Relaxed point defects in HfTi4N6 (Cmcm)

Each is one defect in a periodic cell, named by the atoms that it adds and removes. Nearby atoms may have rearranged, and its site needn't be the most stable one. Unless it was free, the lattice is the bulk crystal's, which may come from another functional.

P in place of one N atom (Hf10N59PTi40), relaxed in r2SCAN:
110
Lattice="-7.4059 -4.9146 0 7.4059 -4.9146 0 0 0 15.1678" pbc="T T T"
Ti -1.49 -8.496 0.645
Ti 1.49 -8.496 0.645
Ti -2.944 -3.581 0.673
Ti 0 -3.61 0.67
Ti 2.944 -3.581 0.673
N 0 -7.181 1.24
N -1.491 -2.259 1.192
N 1.491 -2.259 1.192
N -2.981 -7.176 1.256
N 2.981 -7.176 1.256
Ti 0 -0.899 1.683
Ti -1.477 -5.972 2.011
Ti 1.477 -5.972 2.011
Ti -4.443 -5.945 2.03
Ti 4.443 -5.945 2.03
N -5.887 -4.478 2.422
N 5.887 -4.478 2.422
N -2.981 -4.549 2.458
N 0 -4.544 2.458
N 2.981 -4.549 2.458
Hf 0 -8.496 3.792
N -4.447 -6.829 3.792
N -1.453 -6.823 3.792
N 1.453 -6.823 3.792
N 4.447 -6.829 3.792
Hf -1.524 -3.605 3.792
Hf 1.524 -3.605 3.792
Hf -4.462 -3.466 3.792
Hf 4.462 -3.466 3.792
P 0 -1.655 3.792
N -2.981 -4.549 5.126
N 0 -4.544 5.126
N 2.981 -4.549 5.126
N -5.887 -4.478 5.162
N 5.887 -4.478 5.162
Ti -1.477 -5.972 5.573
Ti 1.477 -5.972 5.573
Ti -4.443 -5.945 5.554
Ti 4.443 -5.945 5.554
Ti 0 -0.899 5.901
N -2.981 -7.176 6.328
N 0 -7.181 6.343
N 2.981 -7.176 6.328
N -1.491 -2.259 6.392
N 1.491 -2.259 6.392
Ti -1.49 -8.496 6.938
Ti 1.49 -8.496 6.938
Ti -2.944 -3.581 6.911
Ti 0 -3.61 6.914
Ti 2.944 -3.581 6.911
N -4.442 -4.907 7.622
N -1.48 -4.914 7.6
N 1.48 -4.914 7.6
N 4.442 -4.907 7.622
N 0 -9.771 7.7
Ti -2.958 -6.231 8.302
Ti 0 -6.232 8.305
Ti 2.958 -6.231 8.302
Ti -1.488 -1.326 8.325
Ti 1.488 -1.326 8.325
N -1.492 -7.535 8.919
N 1.492 -7.535 8.919
N -2.97 -2.647 8.904
N 0 -2.64 8.92
N 2.97 -2.647 8.904
Ti 0 -8.829 9.608
Ti -4.441 -3.898 9.629
Ti -1.481 -3.906 9.633
Ti 1.481 -3.906 9.633
Ti 4.441 -3.898 9.629
N -5.912 -5.305 10.09
N -2.964 -5.307 10.073
N 0 -5.304 10.075
N 2.964 -5.307 10.073
N 5.912 -5.305 10.09
N 0 -7.938 11.376
Hf -4.441 -6.378 11.376
Hf -1.477 -6.399 11.376
Hf 1.477 -6.399 11.376
Hf 4.441 -6.378 11.376
N -4.44 -3.036 11.376
N -1.486 -3.035 11.376
N 1.486 -3.035 11.376
N 4.44 -3.036 11.376
Hf 0 -1.467 11.376
N -5.912 -5.305 12.661
N -2.964 -5.307 12.679
N 0 -5.304 12.677
N 2.964 -5.307 12.679
N 5.912 -5.305 12.661
Ti 0 -8.829 13.144
Ti -4.441 -3.898 13.123
Ti -1.481 -3.906 13.119
Ti 1.481 -3.906 13.119
Ti 4.441 -3.898 13.123
N -1.492 -7.535 13.833
N 1.492 -7.535 13.833
N -2.97 -2.647 13.848
N 0 -2.64 13.831
N 2.97 -2.647 13.848
Ti -2.958 -6.231 14.45
Ti 0 -6.232 14.447
Ti 2.958 -6.231 14.45
Ti -1.488 -1.326 14.426
Ti 1.488 -1.326 14.426
N 0 -9.771 15.052
N -4.442 -4.907 15.13
N 4.442 -4.907 15.13
N -1.48 -4.914 15.152
N 1.48 -4.914 15.152
